Relaxed structures from a DFT study of an adlayer of (CH3)3CN on Mo(111)

They can include metastable forms and reference structures, such as a clean host or a free molecule. Learned potentials proposed many of the starting structures, and made any amorphous part.

A slab (C4H9Mo84N), relaxed in rev-vdW-DF2 with the first 42 atoms held:
98
Lattice="11.7814 0 0 -5.8907 10.203 0 0 0 30" pbc="T T F"
Mo 9.257 0.486 6
Mo 1.683 1.943 6
Mo 5.891 3.401 6
Mo -1.683 4.859 6
Mo 2.525 6.316 6
Mo 6.732 7.774 6
Mo -0.841 9.231 6
Mo 6.732 0.972 6.909
Mo -0.841 2.429 6.909
Mo 3.366 3.887 6.909
Mo 7.574 5.344 6.909
Mo 0 6.802 6.909
Mo 4.208 8.26 6.909
Mo -3.366 9.717 6.909
Mo 0 0 7.818
Mo 4.208 1.458 7.818
Mo 8.415 2.915 7.818
Mo 0.842 4.373 7.818
Mo 5.049 5.83 7.818
Mo -2.525 7.288 7.818
Mo 1.683 8.745 7.818
Mo 9.257 0.486 8.727
Mo 1.683 1.943 8.727
Mo 5.891 3.401 8.727
Mo -1.683 4.859 8.727
Mo 2.525 6.316 8.727
Mo 6.732 7.774 8.727
Mo -0.841 9.231 8.727
Mo 6.732 0.972 9.636
Mo -0.841 2.429 9.636
Mo 3.366 3.887 9.636
Mo 7.574 5.344 9.636
Mo 0 6.802 9.636
Mo 4.208 8.26 9.636
Mo -3.366 9.717 9.636
Mo 0 0 10.545
Mo 4.208 1.458 10.545
Mo 8.415 2.915 10.545
Mo 0.842 4.373 10.545
Mo 5.049 5.83 10.545
Mo -2.525 7.288 10.545
Mo 1.683 8.745 10.545
Mo 9.257 0.488 11.468
Mo 1.681 1.942 11.467
Mo 5.89 3.402 11.466
Mo -1.684 4.861 11.464
Mo 2.528 6.318 11.465
Mo 6.732 7.774 11.467
Mo -0.839 9.231 11.466
Mo 6.739 0.973 12.397
Mo -0.849 2.424 12.397
Mo 3.365 3.884 12.391
Mo 7.566 5.355 12.357
Mo -0.003 6.803 12.39
Mo 4.209 8.252 12.399
Mo -3.371 9.71 12.397
Mo 11.776 0.004 13.298
Mo 4.202 1.451 13.292
Mo 8.402 2.94 13.298
Mo 0.842 4.37 13.289
Mo 5.069 5.833 13.302
Mo -2.549 7.274 13.297
Mo 1.681 8.745 13.291
Mo 5.895 3.403 14.224
Mo -1.7 4.858 14.218
Mo 9.25 0.487 14.277
Mo 1.675 1.947 14.281
Mo 2.526 6.316 14.28
Mo 6.731 7.771 14.293
Mo -0.851 9.229 14.267
Mo 6.734 0.971 15.024
Mo -0.858 2.433 15.027
Mo 3.378 3.877 15.015
Mo -0.015 6.79 15.012
Mo 4.207 8.252 15.029
Mo -3.368 9.709 15.031
Mo 7.565 5.35 15.128
Mo 11.769 -0.001 15.745
Mo 4.189 1.45 15.741
Mo 0.848 4.379 15.735
Mo 1.676 8.733 15.74
Mo 8.398 2.938 15.84
Mo 4.971 5.83 15.771
Mo -2.465 7.368 15.792
N 7.88 4.532 16.926
H -3.694 7.089 17.82
H -2.091 6.192 17.958
H 5.979 5.963 18.223
C 7.919 4.977 18.312
C -3.112 6.318 18.378
H 5.907 4.234 18.703
H -2.108 3.784 18.799
C 6.478 5.168 18.814
H 8.118 2.96 19.102
C 8.644 3.926 19.166
H -2.997 6.698 19.406
H 6.453 5.48 19.87
H 8.687 4.226 20.224

A slab (C4H9Mo84N), relaxed in rev-vdW-DF2 with the first 42 atoms held:
98
Lattice="11.7814 0 0 -5.8907 10.203 0 0 0 30" pbc="T T F"
Mo 9.257 0.486 6
Mo 1.683 1.943 6
Mo 5.891 3.401 6
Mo -1.683 4.859 6
Mo 2.525 6.316 6
Mo 6.732 7.774 6
Mo -0.841 9.231 6
Mo 6.732 0.972 6.909
Mo -0.841 2.429 6.909
Mo 3.366 3.887 6.909
Mo 7.574 5.344 6.909
Mo 0 6.802 6.909
Mo 4.208 8.26 6.909
Mo -3.366 9.717 6.909
Mo 0 0 7.818
Mo 4.208 1.458 7.818
Mo 8.415 2.915 7.818
Mo 0.842 4.373 7.818
Mo 5.049 5.83 7.818
Mo -2.525 7.288 7.818
Mo 1.683 8.745 7.818
Mo 9.257 0.486 8.727
Mo 1.683 1.943 8.727
Mo 5.891 3.401 8.727
Mo -1.683 4.859 8.727
Mo 2.525 6.316 8.727
Mo 6.732 7.774 8.727
Mo -0.841 9.231 8.727
Mo 6.732 0.972 9.636
Mo -0.841 2.429 9.636
Mo 3.366 3.887 9.636
Mo 7.574 5.344 9.636
Mo 0 6.802 9.636
Mo 4.208 8.26 9.636
Mo -3.366 9.717 9.636
Mo 0 0 10.545
Mo 4.208 1.458 10.545
Mo 8.415 2.915 10.545
Mo 0.842 4.373 10.545
Mo 5.049 5.83 10.545
Mo -2.525 7.288 10.545
Mo 1.683 8.745 10.545
Mo 9.256 0.487 11.468
Mo 1.681 1.943 11.466
Mo 5.89 3.402 11.466
Mo -1.685 4.86 11.464
Mo 2.527 6.318 11.463
Mo 6.733 7.774 11.467
Mo -0.841 9.231 11.467
Mo 6.737 0.971 12.399
Mo -0.849 2.423 12.396
Mo 3.366 3.886 12.39
Mo 7.566 5.355 12.357
Mo -0.003 6.802 12.389
Mo 4.209 8.251 12.396
Mo -3.372 9.712 12.4
Mo 11.773 0.004 13.298
Mo 4.201 1.452 13.294
Mo 8.402 2.939 13.298
Mo 0.843 4.369 13.289
Mo 5.07 5.832 13.297
Mo -2.549 7.275 13.303
Mo 1.679 8.746 13.29
Mo 5.889 3.408 14.223
Mo -1.7 4.849 14.219
Mo 9.245 0.487 14.277
Mo 1.671 1.947 14.28
Mo 2.523 6.316 14.274
Mo 6.719 7.767 14.292
Mo -0.857 9.228 14.272
Mo 6.731 0.975 15.025
Mo -0.855 2.427 15.028
Mo 3.377 3.882 15.017
Mo -0.014 6.785 15.008
Mo 4.198 8.249 15.029
Mo -3.378 9.707 15.031
Mo 7.564 5.349 15.127
Mo 4.189 1.447 15.74
Mo 0.848 4.384 15.737
Mo 1.672 8.733 15.739
Mo 5.88 10.199 15.746
Mo 8.406 2.94 15.841
Mo 4.936 5.847 15.795
Mo -2.482 7.332 15.769
N 7.824 4.511 16.925
H 6.075 6.389 17.82
H 5.37 4.691 17.945
H -3.352 6.805 18.229
C 7.512 4.832 18.311
C 6.092 5.421 18.372
H -2.232 5.491 18.719
H 6.87 2.807 18.787
C -3.259 5.872 18.822
H 8.6 3.121 19.102
C 7.588 3.554 19.16
H 5.76 5.641 19.4
H -3.441 6.134 19.876
H 7.362 3.76 20.218

A slab (C4H9Mo84N), relaxed in rev-vdW-DF2 with the first 42 atoms held:
98
Lattice="11.7814 0 0 -5.8907 10.203 0 0 0 30" pbc="T T F"
Mo 9.257 0.486 6
Mo 1.683 1.943 6
Mo 5.891 3.401 6
Mo -1.683 4.859 6
Mo 2.525 6.316 6
Mo 6.732 7.774 6
Mo -0.841 9.231 6
Mo 6.732 0.972 6.909
Mo -0.841 2.429 6.909
Mo 3.366 3.887 6.909
Mo 7.574 5.344 6.909
Mo 0 6.802 6.909
Mo 4.208 8.26 6.909
Mo -3.366 9.717 6.909
Mo 0 0 7.818
Mo 4.208 1.458 7.818
Mo 8.415 2.915 7.818
Mo 0.842 4.373 7.818
Mo 5.049 5.83 7.818
Mo -2.525 7.288 7.818
Mo 1.683 8.745 7.818
Mo 9.257 0.486 8.727
Mo 1.683 1.943 8.727
Mo 5.891 3.401 8.727
Mo -1.683 4.859 8.727
Mo 2.525 6.316 8.727
Mo 6.732 7.774 8.727
Mo -0.841 9.231 8.727
Mo 6.732 0.972 9.636
Mo -0.841 2.429 9.636
Mo 3.366 3.887 9.636
Mo 7.574 5.344 9.636
Mo 0 6.802 9.636
Mo 4.208 8.26 9.636
Mo -3.366 9.717 9.636
Mo 0 0 10.545
Mo 4.208 1.458 10.545
Mo 8.415 2.915 10.545
Mo 0.842 4.373 10.545
Mo 5.049 5.83 10.545
Mo -2.525 7.288 10.545
Mo 1.683 8.745 10.545
Mo 9.257 0.486 11.467
Mo 1.685 1.943 11.466
Mo 5.891 3.403 11.468
Mo -1.685 4.858 11.467
Mo 2.524 6.317 11.466
Mo 6.731 7.776 11.464
Mo -0.839 9.233 11.465
Mo 6.734 0.965 12.399
Mo -0.846 2.422 12.397
Mo 3.372 3.888 12.397
Mo 7.566 5.339 12.397
Mo -0.002 6.799 12.391
Mo 4.2 8.271 12.357
Mo -3.369 9.718 12.39
Mo 4.205 1.457 13.291
Mo 8.41 2.92 13.298
Mo 0.835 4.366 13.292
Mo 5.035 5.855 13.299
Mo -2.525 7.285 13.29
Mo 1.702 8.748 13.302
Mo 5.866 10.189 13.297
Mo 2.529 6.319 14.224
Mo 6.715 7.774 14.218
Mo 9.256 0.483 14.293
Mo 1.674 1.941 14.266
Mo 5.884 3.403 14.277
Mo -1.691 4.862 14.281
Mo -0.84 9.231 14.281
Mo 6.731 0.965 15.029
Mo -0.844 2.421 15.031
Mo 3.368 3.886 15.024
Mo 7.557 5.348 15.027
Mo 0.012 6.792 15.015
Mo -3.382 9.705 15.012
Mo 4.199 8.265 15.128
Mo 4.201 1.446 15.74
Mo 8.403 2.914 15.745
Mo 0.823 4.365 15.741
Mo -2.519 7.294 15.735
Mo 0.06 0.081 15.792
Mo 5.031 5.853 15.841
Mo 1.604 8.745 15.772
N 4.509 7.448 16.926
H 4.715 10.008 17.814
H 6.32 9.112 17.945
H 2.609 8.882 18.221
C 4.55 7.897 18.311
C 5.3 9.239 18.37
H 2.54 7.155 18.712
H 6.306 6.708 18.8
C 3.11 8.09 18.816
H 4.752 5.883 19.107
C 5.277 6.849 19.167
H 5.421 9.622 19.396
H 3.088 8.409 19.869
H 5.32 7.153 20.224

A slab (C4H9Mo84N), relaxed in rev-vdW-DF2 with the first 42 atoms held:
98
Lattice="11.7814 0 0 -5.8907 10.203 0 0 0 30" pbc="T T F"
Mo 9.257 0.486 6
Mo 1.683 1.943 6
Mo 5.891 3.401 6
Mo -1.683 4.859 6
Mo 2.525 6.316 6
Mo 6.732 7.774 6
Mo -0.841 9.231 6
Mo 6.732 0.972 6.909
Mo -0.841 2.429 6.909
Mo 3.366 3.887 6.909
Mo 7.574 5.344 6.909
Mo 0 6.802 6.909
Mo 4.208 8.26 6.909
Mo -3.366 9.717 6.909
Mo 0 0 7.818
Mo 4.208 1.458 7.818
Mo 8.415 2.915 7.818
Mo 0.842 4.373 7.818
Mo 5.049 5.83 7.818
Mo -2.525 7.288 7.818
Mo 1.683 8.745 7.818
Mo 9.257 0.486 8.727
Mo 1.683 1.943 8.727
Mo 5.891 3.401 8.727
Mo -1.683 4.859 8.727
Mo 2.525 6.316 8.727
Mo 6.732 7.774 8.727
Mo -0.841 9.231 8.727
Mo 6.732 0.972 9.636
Mo -0.841 2.429 9.636
Mo 3.366 3.887 9.636
Mo 7.574 5.344 9.636
Mo 0 6.802 9.636
Mo 4.208 8.26 9.636
Mo -3.366 9.717 9.636
Mo 0 0 10.545
Mo 4.208 1.458 10.545
Mo 8.415 2.915 10.545
Mo 0.842 4.373 10.545
Mo 5.049 5.83 10.545
Mo -2.525 7.288 10.545
Mo 1.683 8.745 10.545
Mo 9.255 0.485 11.46
Mo 1.685 1.953 11.46
Mo 5.888 3.409 11.465
Mo -1.678 4.863 11.465
Mo 2.523 6.32 11.489
Mo 6.724 7.773 11.459
Mo -0.838 9.227 11.455
Mo 6.734 0.974 12.388
Mo -0.837 2.433 12.404
Mo 3.366 3.886 12.408
Mo 7.565 5.342 12.403
Mo 0.01 6.793 12.405
Mo 4.198 8.249 12.406
Mo -3.371 9.714 12.383
Mo -0.002 0.011 13.277
Mo 4.212 1.436 13.276
Mo 8.419 2.922 13.293
Mo 0.851 4.381 13.282
Mo 5.026 5.826 13.293
Mo -2.545 7.284 13.279
Mo 1.679 8.743 13.294
Mo 9.255 0.505 14.276
Mo 1.658 1.954 14.275
Mo 5.903 3.418 14.286
Mo -1.699 4.853 14.28
Mo 6.727 7.772 14.274
Mo -0.853 9.229 14.259
Mo 2.505 6.355 14.551
Mo 6.736 0.976 15.004
Mo -0.845 2.443 15.037
Mo 7.565 5.353 15.034
Mo -0.095 6.834 15.016
Mo 4.243 8.343 15.014
Mo -3.383 9.717 15.002
Mo 3.42 3.708 15.074
Mo 0.009 0.005 15.748
Mo 8.417 2.909 15.746
Mo 0.905 4.456 15.726
Mo 4.934 5.865 15.72
Mo 1.652 8.773 15.745
Mo 4.225 1.373 15.755
Mo -2.555 7.295 15.751
N 2.887 5.256 16.431
C 2.763 5.393 17.933
H 1.776 7.325 17.859
H 3.565 7.427 18.017
H 1.505 3.601 18.116
H 0.574 5.164 18.056
H 4.073 3.689 18.306
H 4.926 5.253 18.278
C 2.67 6.868 18.333
C 1.499 4.666 18.422
C 3.99 4.749 18.592
H 2.555 6.973 19.423
H 1.43 4.685 19.522
H 3.931 4.823 19.689

A slab (C4H9Mo84N), relaxed in rev-vdW-DF2 with the first 42 atoms held:
98
Lattice="11.7814 0 0 -5.8907 10.203 0 0 0 30" pbc="T T F"
Mo 9.257 0.486 6
Mo 1.683 1.943 6
Mo 5.891 3.401 6
Mo -1.683 4.859 6
Mo 2.525 6.316 6
Mo 6.732 7.774 6
Mo -0.841 9.231 6
Mo 6.732 0.972 6.909
Mo -0.841 2.429 6.909
Mo 3.366 3.887 6.909
Mo 7.574 5.344 6.909
Mo 0 6.802 6.909
Mo 4.208 8.26 6.909
Mo -3.366 9.717 6.909
Mo 0 0 7.818
Mo 4.208 1.458 7.818
Mo 8.415 2.915 7.818
Mo 0.842 4.373 7.818
Mo 5.049 5.83 7.818
Mo -2.525 7.288 7.818
Mo 1.683 8.745 7.818
Mo 9.257 0.486 8.727
Mo 1.683 1.943 8.727
Mo 5.891 3.401 8.727
Mo -1.683 4.859 8.727
Mo 2.525 6.316 8.727
Mo 6.732 7.774 8.727
Mo -0.841 9.231 8.727
Mo 6.732 0.972 9.636
Mo -0.841 2.429 9.636
Mo 3.366 3.887 9.636
Mo 7.574 5.344 9.636
Mo 0 6.802 9.636
Mo 4.208 8.26 9.636
Mo -3.366 9.717 9.636
Mo 0 0 10.545
Mo 4.208 1.458 10.545
Mo 8.415 2.915 10.545
Mo 0.842 4.373 10.545
Mo 5.049 5.83 10.545
Mo -2.525 7.288 10.545
Mo 1.683 8.745 10.545
Mo 9.258 0.485 11.473
Mo 1.68 1.952 11.473
Mo 5.894 3.393 11.47
Mo -1.687 4.853 11.466
Mo 2.528 6.316 11.451
Mo 6.724 7.782 11.458
Mo -0.842 9.234 11.465
Mo -0.014 6.798 12.319
Mo 6.735 0.955 12.423
Mo -0.837 2.431 12.425
Mo 3.366 3.876 12.385
Mo 7.573 5.339 12.394
Mo 4.204 8.267 12.386
Mo -3.371 9.719 12.398
Mo -0.009 0.015 13.306
Mo 4.206 1.463 13.306
Mo 8.413 2.896 13.315
Mo 0.83 4.402 13.311
Mo 5.065 5.823 13.28
Mo -2.548 7.288 13.276
Mo 1.662 8.716 13.312
Mo 2.553 6.305 14.152
Mo -0.847 9.237 14.249
Mo 9.231 0.467 14.286
Mo 1.666 1.974 14.292
Mo 5.895 3.385 14.281
Mo -1.693 4.838 14.256
Mo 6.726 7.786 14.267
Mo 3.347 3.901 15.02
Mo 7.572 5.343 15.027
Mo -0.119 6.816 14.963
Mo 4.185 8.254 15.014
Mo -3.37 9.722 15.024
Mo 6.732 0.914 15.063
Mo -0.824 2.461 15.065
Mo 11.768 0.011 15.749
Mo 4.194 1.457 15.747
Mo 5.052 5.831 15.728
Mo 8.4 2.893 15.755
Mo 0.954 4.657 15.843
Mo -2.648 7.303 15.795
Mo 1.68 8.429 15.837
N 0.85 6.632 16.799
H -1.728 6.186 17.654
H -1.374 8.004 17.659
C 0.314 6.731 18.179
C -1.199 7.026 18.164
H 0.018 4.574 18.381
H 0.849 8.838 18.407
H 1.636 5.156 18.898
C 0.561 5.394 18.893
H 2.128 7.686 18.911
C 1.043 7.869 18.908
H -1.624 7.105 19.178
H 0.202 5.412 19.935
H 0.702 7.973 19.951

A slab (C8H18Mo84N2), relaxed in rev-vdW-DF2 with the first 42 atoms held:
112
Lattice="11.7814 0 0 -5.8907 10.203 0 0 0 30" pbc="T T F"
Mo 9.257 0.486 6
Mo 1.683 1.943 6
Mo 5.891 3.401 6
Mo -1.683 4.859 6
Mo 2.525 6.316 6
Mo 6.732 7.774 6
Mo -0.841 9.231 6
Mo 6.732 0.972 6.909
Mo -0.841 2.429 6.909
Mo 3.366 3.887 6.909
Mo 7.574 5.344 6.909
Mo 0 6.802 6.909
Mo 4.208 8.26 6.909
Mo -3.366 9.717 6.909
Mo 0 0 7.818
Mo 4.208 1.458 7.818
Mo 8.415 2.915 7.818
Mo 0.842 4.373 7.818
Mo 5.049 5.83 7.818
Mo -2.525 7.288 7.818
Mo 1.683 8.745 7.818
Mo 9.257 0.486 8.727
Mo 1.683 1.943 8.727
Mo 5.891 3.401 8.727
Mo -1.683 4.859 8.727
Mo 2.525 6.316 8.727
Mo 6.732 7.774 8.727
Mo -0.841 9.231 8.727
Mo 6.732 0.972 9.636
Mo -0.841 2.429 9.636
Mo 3.366 3.887 9.636
Mo 7.574 5.344 9.636
Mo 0 6.802 9.636
Mo 4.208 8.26 9.636
Mo -3.366 9.717 9.636
Mo 0 0 10.545
Mo 4.208 1.458 10.545
Mo 8.415 2.915 10.545
Mo 0.842 4.373 10.545
Mo 5.049 5.83 10.545
Mo -2.525 7.288 10.545
Mo 1.683 8.745 10.545
Mo 9.26 0.485 11.47
Mo 1.682 1.94 11.47
Mo 5.89 3.402 11.469
Mo -1.688 4.861 11.466
Mo 2.524 6.317 11.468
Mo 6.73 7.777 11.468
Mo -0.841 9.232 11.464
Mo 6.729 0.968 12.389
Mo -0.85 2.42 12.386
Mo 3.376 3.881 12.392
Mo 7.566 5.345 12.39
Mo -0.004 6.8 12.376
Mo 4.205 8.27 12.368
Mo -3.381 9.706 12.354
Mo 4.188 1.437 13.298
Mo 8.41 2.914 13.299
Mo 0.835 4.373 13.295
Mo 5.035 5.853 13.307
Mo -2.543 7.306 13.3
Mo 1.709 8.744 13.297
Mo 5.889 10.178 13.326
Mo 1.678 1.929 14.202
Mo -1.7 4.865 14.248
Mo 2.524 6.32 14.204
Mo 6.72 7.767 14.237
Mo -0.855 9.23 14.196
Mo 9.25 0.47 14.272
Mo 5.883 3.402 14.251
Mo 6.716 0.96 15.021
Mo -0.839 2.423 15.019
Mo 3.369 3.882 15.027
Mo 7.573 5.333 15.031
Mo -0.008 6.812 15.009
Mo -3.372 9.697 15.136
Mo 4.197 8.262 15.161
Mo 8.408 2.912 15.747
Mo 0.803 4.367 15.733
Mo -0.018 0.062 15.793
Mo 4.189 1.447 15.823
Mo 5.038 5.837 15.839
Mo -2.497 7.194 15.79
Mo 1.562 8.758 15.788
N 3.168 0.134 16.925
N 4.37 7.356 16.95
H 1.804 7.474 17.737
H -3.73 8.055 17.873
H 2.559 9.162 17.889
H -1.906 7.971 18.016
C 3.901 7.509 18.323
C 2.497 8.133 18.314
C -2.743 9.948 18.328
C -2.84 8.418 18.429
H 1.009 0.115 18.473
H 3.165 5.462 18.463
H -0.573 9.973 18.528
H 4.869 9.43 18.597
H 4.531 1.319 18.931
H 2.02 1.505 18.928
C 4.439 0.224 19.013
C 1.934 0.41 18.996
H 4.856 5.671 18.997
C 3.853 6.131 19.004
H 5.875 8.028 19.073
C 4.855 8.44 19.084
H 2.064 8.237 19.322
H -2.924 8.058 19.467
H 1.842 0.119 20.055
H 3.52 6.211 20.051
H 4.537 8.574 20.13
H -1.447 10.161 20.083

A slab (C8H18Mo84N2), relaxed in rev-vdW-DF2 with the first 42 atoms held:
112
Lattice="11.7814 0 0 -5.8907 10.203 0 0 0 30" pbc="T T F"
Mo 9.257 0.486 6
Mo 1.683 1.943 6
Mo 5.891 3.401 6
Mo -1.683 4.859 6
Mo 2.525 6.316 6
Mo 6.732 7.774 6
Mo -0.841 9.231 6
Mo 6.732 0.972 6.909
Mo -0.841 2.429 6.909
Mo 3.366 3.887 6.909
Mo 7.574 5.344 6.909
Mo 0 6.802 6.909
Mo 4.208 8.26 6.909
Mo -3.366 9.717 6.909
Mo 0 0 7.818
Mo 4.208 1.458 7.818
Mo 8.415 2.915 7.818
Mo 0.842 4.373 7.818
Mo 5.049 5.83 7.818
Mo -2.525 7.288 7.818
Mo 1.683 8.745 7.818
Mo 9.257 0.486 8.727
Mo 1.683 1.943 8.727
Mo 5.891 3.401 8.727
Mo -1.683 4.859 8.727
Mo 2.525 6.316 8.727
Mo 6.732 7.774 8.727
Mo -0.841 9.231 8.727
Mo 6.732 0.972 9.636
Mo -0.841 2.429 9.636
Mo 3.366 3.887 9.636
Mo 7.574 5.344 9.636
Mo 0 6.802 9.636
Mo 4.208 8.26 9.636
Mo -3.366 9.717 9.636
Mo 0 0 10.545
Mo 4.208 1.458 10.545
Mo 8.415 2.915 10.545
Mo 0.842 4.373 10.545
Mo 5.049 5.83 10.545
Mo -2.525 7.288 10.545
Mo 1.683 8.745 10.545
Mo 9.257 0.487 11.464
Mo 1.689 1.944 11.47
Mo 5.888 3.399 11.468
Mo -1.684 4.858 11.465
Mo 2.523 6.313 11.471
Mo 6.73 7.771 11.466
Mo -0.845 9.235 11.468
Mo 6.722 0.983 12.352
Mo -0.84 2.432 12.386
Mo 3.356 3.869 12.368
Mo 7.561 5.342 12.389
Mo 0.002 6.797 12.383
Mo 4.207 8.246 12.39
Mo -3.37 9.72 12.385
Mo 4.215 1.477 13.322
Mo 8.394 2.898 13.301
Mo 0.859 4.356 13.301
Mo 5.029 5.809 13.305
Mo -2.531 7.287 13.294
Mo 1.669 8.772 13.291
Mo 5.886 10.2 13.297
Mo 9.24 0.483 14.197
Mo 5.879 3.405 14.231
Mo -1.69 4.858 14.238
Mo 2.52 6.303 14.208
Mo 6.722 7.776 14.249
Mo -0.838 9.24 14.208
Mo 1.681 1.959 14.285
Mo -0.864 2.425 15.024
Mo 7.576 5.348 15.025
Mo 0 6.792 15.01
Mo 4.197 8.251 15.02
Mo -3.36 9.716 15.015
Mo 6.736 0.988 15.131
Mo 3.356 3.876 15.165
Mo -2.549 7.288 15.742
Mo -5.885 10.2 15.738
Mo 4.168 1.393 15.792
Mo 8.471 2.996 15.79
Mo 0.705 4.383 15.796
Mo 5.027 5.826 15.835
Mo 1.655 8.75 15.817
N 7.079 0.14 16.919
N 3.864 4.645 16.95
H 1.446 5.537 17.683
H 7.045 2.647 17.848
H 1.495 3.693 17.894
H 8.754 1.99 17.984
C 7.191 0.522 18.319
C 1.825 4.681 18.293
C 3.361 4.72 18.318
H 5.086 1.055 18.416
C 7.722 1.963 18.404
H 3.481 6.894 18.382
H 3.267 9.816 18.563
H 3.509 2.584 18.664
H -0.453 9.584 18.906
C 5.801 0.417 18.964
C 3.839 6.03 18.965
H 4.941 6.062 18.983
H 1.901 8.738 18.968
C 2.273 9.774 19.035
C 3.877 3.518 19.12
H 4.976 3.504 19.114
H 1.372 4.781 19.292
H 7.795 2.337 19.438
H 5.812 0.74 20.017
H 3.475 6.125 20
H 2.373 10.031 20.102
H 3.527 3.554 20.164

A slab (C8H18Mo84N2), relaxed in rev-vdW-DF2 with the first 42 atoms held:
112
Lattice="11.7814 0 0 -5.8907 10.203 0 0 0 30" pbc="T T F"
Mo 9.257 0.486 6
Mo 1.683 1.943 6
Mo 5.891 3.401 6
Mo -1.683 4.859 6
Mo 2.525 6.316 6
Mo 6.732 7.774 6
Mo -0.841 9.231 6
Mo 6.732 0.972 6.909
Mo -0.841 2.429 6.909
Mo 3.366 3.887 6.909
Mo 7.574 5.344 6.909
Mo 0 6.802 6.909
Mo 4.208 8.26 6.909
Mo -3.366 9.717 6.909
Mo 0 0 7.818
Mo 4.208 1.458 7.818
Mo 8.415 2.915 7.818
Mo 0.842 4.373 7.818
Mo 5.049 5.83 7.818
Mo -2.525 7.288 7.818
Mo 1.683 8.745 7.818
Mo 9.257 0.486 8.727
Mo 1.683 1.943 8.727
Mo 5.891 3.401 8.727
Mo -1.683 4.859 8.727
Mo 2.525 6.316 8.727
Mo 6.732 7.774 8.727
Mo -0.841 9.231 8.727
Mo 6.732 0.972 9.636
Mo -0.841 2.429 9.636
Mo 3.366 3.887 9.636
Mo 7.574 5.344 9.636
Mo 0 6.802 9.636
Mo 4.208 8.26 9.636
Mo -3.366 9.717 9.636
Mo 0 0 10.545
Mo 4.208 1.458 10.545
Mo 8.415 2.915 10.545
Mo 0.842 4.373 10.545
Mo 5.049 5.83 10.545
Mo -2.525 7.288 10.545
Mo 1.683 8.745 10.545
Mo 9.258 0.487 11.464
Mo 1.69 1.944 11.47
Mo 5.888 3.398 11.468
Mo -1.684 4.858 11.465
Mo 2.523 6.313 11.471
Mo 6.73 7.771 11.466
Mo -0.845 9.235 11.468
Mo 6.723 0.982 12.352
Mo -0.84 2.432 12.386
Mo 3.356 3.868 12.367
Mo 7.561 5.342 12.389
Mo 0.003 6.797 12.383
Mo 4.207 8.246 12.39
Mo -3.37 9.72 12.385
Mo 4.216 1.477 13.322
Mo 8.394 2.898 13.3
Mo 0.859 4.356 13.301
Mo 5.029 5.809 13.305
Mo -2.53 7.286 13.294
Mo 1.669 8.772 13.291
Mo 5.886 10.2 13.297
Mo 9.241 0.483 14.196
Mo 5.88 3.404 14.231
Mo -1.689 4.859 14.238
Mo 2.52 6.302 14.208
Mo 6.722 7.775 14.249
Mo -0.836 9.24 14.209
Mo 1.681 1.958 14.285
Mo -0.863 2.425 15.024
Mo 7.577 5.348 15.025
Mo 0.001 6.791 15.01
Mo 4.197 8.251 15.02
Mo -3.36 9.715 15.015
Mo 6.737 0.987 15.133
Mo 3.357 3.875 15.162
Mo -2.548 7.288 15.743
Mo -5.884 10.2 15.738
Mo 4.169 1.392 15.792
Mo 8.472 2.999 15.79
Mo 0.707 4.383 15.796
Mo 5.027 5.824 15.835
Mo 1.656 8.748 15.817
N 7.092 0.141 16.92
N 3.869 4.636 16.949
H 1.455 5.521 17.699
H 7.053 2.647 17.841
H 1.499 3.675 17.887
H 8.772 2.01 17.963
C 7.23 0.525 18.318
C 1.833 4.657 18.297
C 3.37 4.691 18.319
C 7.743 1.973 18.392
H 3.499 6.863 18.417
H 5.12 1.023 18.461
H 3.324 9.845 18.515
H 3.515 2.549 18.627
H -0.382 9.56 18.947
C 5.857 0.4 18.994
C 3.854 5.988 18.986
H 4.957 6.015 19.003
H 1.983 8.751 18.96
C 2.342 9.792 19.013
C 3.884 3.475 19.1
H 4.984 3.458 19.094
H 1.384 4.746 19.299
H 7.824 2.351 19.424
H 5.889 0.724 20.046
H 3.492 6.069 20.023
H 3.535 3.492 20.145
H 2.466 10.056 20.075
